Relaxed surfaces of InZnGaON2 (Cc)

Miller indices refer to the conventional cell with roughly a = 10.0 Å, b = 5.8 Å, c = 5.4 Å, beta = 90.0°. A slab's termination, or an adsorbate's site, needn't be the most stable one. Unless it was free, the lattice is the bulk crystal's, which may come from another functional.

A (100) slab (6 Ga, 6 In, 12 N, 6 O and 6 Zn atoms), relaxed in r2SCAN with the first 12 atoms held:
36
Lattice="5.3673 0 0 0 5.7561 0 0 0 27.5819" pbc="T T F"
N 0.523 1.802 12.172
In 2.662 1.888 12.164
In 5.346 3.868 12.164
N 3.206 3.954 12.172
Ga 5.328 0.908 13.779
Ga 2.644 4.848 13.779
N 3.406 0.854 13.872
N 0.722 4.903 13.872
O 0.597 1.918 15.313
O 3.28 3.838 15.313
Zn 2.689 1.868 15.418
Zn 0.005 3.888 15.418
N 3.209 1.09 7.14
N 0.525 4.666 7.14
In 5.267 0.899 7.296
In 2.584 4.857 7.296
Ga 2.661 1.968 8.749
Ga 5.345 3.789 8.749
N 0.742 2.033 8.884
N 3.426 3.724 8.884
O 3.294 0.96 10.324
O 0.61 4.796 10.324
Zn 0.017 1.006 10.435
Zn 2.7 4.75 10.435
In 5.322 0.993 17.14
In 2.638 4.763 17.14
N 3.172 1.088 17.176
N 0.488 4.668 17.176
Ga 2.616 1.967 18.837
Ga 5.3 3.79 18.837
N 0.692 2.028 18.892
N 3.376 3.728 18.892
Zn 5.17 0.819 20.122
Zn 2.486 4.937 20.122
O 3.274 0.917 20.273
O 0.59 4.839 20.273

A (010) slab (8 Ga, 8 In, 16 N, 8 O and 8 Zn atoms), relaxed in r2SCAN:
48
Lattice="5.3673 0 0 0.0365 9.9879 0 0 0 24.1451" pbc="T T F"
N 3.448 8.276 7.098
N 3.199 4.895 7.296
O 3.376 1.786 7.413
In 5.225 4.938 7.485
Ga 5.182 8.348 7.566
Zn 5.268 1.678 7.653
Zn 2.723 6.666 7.804
O 0.687 6.787 8.14
In 2.725 9.931 8.134
Ga 2.709 3.337 8.241
N 0.611 9.927 8.156
N 0.785 3.258 8.344
N 3.466 3.272 10.054
Ga 0.012 3.36 10.156
O 3.404 6.812 10.164
Zn 0.061 6.701 10.263
In 0.046 9.959 10.271
N 3.279 9.95 10.261
Zn 2.763 1.714 11.027
N 0.598 4.964 11.006
In 2.738 4.996 11.048
O 0.669 1.824 11.116
Ga 2.749 8.324 11.132
N 0.823 8.241 11.225
N 3.507 8.241 12.92
O 3.352 1.824 13.029
Ga 0.065 8.324 13.013
Zn 0.079 1.714 13.118
In 0.055 4.996 13.097
N 3.282 4.964 13.139
Zn 2.745 6.701 13.882
N 0.595 9.95 13.884
In 2.73 9.959 13.874
Ga 2.696 3.36 13.989
O 0.72 6.812 13.981
N 0.782 3.272 14.091
N 3.469 3.258 15.801
Ga 0.026 3.337 15.905
O 3.371 6.787 16.005
In 0.041 9.931 16.011
N 3.295 9.927 15.989
Zn 0.039 6.666 16.341
Zn 2.584 1.678 16.492
Ga 2.498 8.348 16.58
O 0.692 1.786 16.732
In 2.541 4.938 16.66
N 0.515 4.895 16.849
N 0.764 8.276 17.047

A (100) slab (6 Ga, 6 In, 12 N, 6 O and 6 Zn atoms), relaxed in r2SCAN with the first 12 atoms held:
36
Lattice="5.3673 0 0 0 5.7561 0 0 0 27.8803" pbc="T T F"
O 3.299 0.96 12.164
O 0.615 4.796 12.164
Zn 0.024 1.01 12.269
Zn 2.707 4.746 12.269
N 0.523 1.802 14.016
In 2.662 1.888 14.008
In 5.346 3.868 14.008
N 3.206 3.954 14.016
Ga 5.328 0.908 15.624
Ga 2.644 4.848 15.624
N 3.406 0.854 15.716
N 0.722 4.903 15.716
O 0.649 1.949 7.248
O 3.333 3.807 7.248
Zn 2.513 2.117 7.541
Zn 5.197 3.639 7.541
In 5.354 0.97 8.991
N 3.226 1.072 9.021
N 0.543 4.684 9.021
In 2.67 4.786 8.991
Ga 2.657 1.976 10.642
Ga 5.341 3.78 10.642
N 0.736 2.018 10.721
N 3.419 3.739 10.721
O 0.592 1.907 17.166
Zn 2.678 1.888 17.238
O 3.276 3.85 17.166
Zn 5.362 3.868 17.238
In 5.32 0.949 19.04
N 3.199 1.083 18.991
N 0.516 4.673 18.991
In 2.636 4.807 19.04
Ga 2.523 2.163 20.395
Ga 5.207 3.593 20.395
N 0.723 2.001 20.694
N 3.407 3.755 20.694

A (110) slab (6 Ga, 6 In, 12 N, 6 O and 6 Zn atoms), relaxed in r2SCAN with the first 12 atoms held:
36
Lattice="5.3673 0 0 0.0183 5.7639 0 0 0 27.834" pbc="T T F"
O 3.317 3.482 12.157
Zn 0.042 3.416 12.253
Ga 2.681 5.316 12.267
N 0.759 5.263 12.36
N 3.424 0.351 13.839
Ga 5.346 0.459 13.84
N 0.541 2.298 13.812
In 2.681 2.348 13.883
Zn 2.725 5.282 15.49
O 0.633 5.398 15.481
In 5.364 3.336 15.598
N 3.225 3.373 15.677
O 3.367 0.606 7.276
N 0.752 2.386 7.325
Zn 5.296 0.685 7.473
Ga 2.532 2.209 7.581
N 3.46 3.234 8.848
Ga 5.376 3.355 8.763
N 0.553 5.181 8.835
In 2.678 5.192 8.893
Zn 2.714 2.402 10.539
O 0.629 2.535 10.49
In 5.361 0.473 10.621
N 3.218 0.488 10.685
Zn 0.017 0.521 17.238
O 3.294 0.574 17.161
Ga 2.663 2.41 17.235
N 0.74 2.371 17.334
N 3.432 3.226 18.812
Ga 5.353 3.327 18.835
N 0.543 5.166 18.833
In 2.673 5.2 18.96
Zn 2.601 2.198 20.247
O 0.675 2.452 20.377
In 5.183 0.562 20.471
N 3.147 0.444 20.772

A (310) slab (8 Ga, 8 In, 16 N, 8 O and 8 Zn atoms), relaxed in r2SCAN with the first 24 atoms held:
48
Lattice="5.3673 0 0 0.0183 9.9744 0 0 0 24.1678" pbc="T T F"
Zn 2.725 2.47 10.118
O 0.633 2.565 10.052
Ga 2.681 5.87 10.191
N 0.559 9.02 10.156
In 2.699 9.099 10.193
N 0.759 5.87 10.298
O 3.317 4.227 11.013
Zn 0.042 4.218 11.129
Ga 5.364 7.442 11.1
In 5.364 0.838 11.184
N 3.225 0.909 11.234
N 3.443 7.348 11.153
O 0.633 7.548 12.934
N 0.541 4.028 13.038
Zn 2.725 7.453 13
Ga 2.662 0.878 13.073
In 2.681 4.107 13.075
N 0.741 0.879 13.18
O 3.317 9.21 13.895
N 3.424 2.357 14.035
Ga 5.346 2.45 13.982
Zn 0.042 9.201 14.011
In 5.364 5.821 14.066
N 3.225 5.892 14.116
N 0.545 4.058 7.247
O 0.672 7.557 7.278
N 0.756 0.856 7.417
In 2.59 4.103 7.433
Ga 2.533 0.875 7.626
Zn 2.517 7.502 7.566
Ga 0.043 2.445 8.098
O 3.36 9.21 8.087
N 3.488 2.364 8.228
In 0.027 5.831 8.245
Zn 0.081 9.194 8.164
N 3.269 5.899 8.322
Zn 2.724 2.483 15.941
O 0.619 2.561 15.858
Ga 2.704 5.833 16.016
N 0.583 9.035 15.969
N 0.78 5.852 16.102
In 2.703 9.104 16.087
Zn 5.211 4.235 16.561
Ga 5.235 7.414 16.616
O 3.341 4.199 16.67
In 5.172 0.838 16.824
N 3.444 7.328 16.895
N 3.142 0.942 17.056
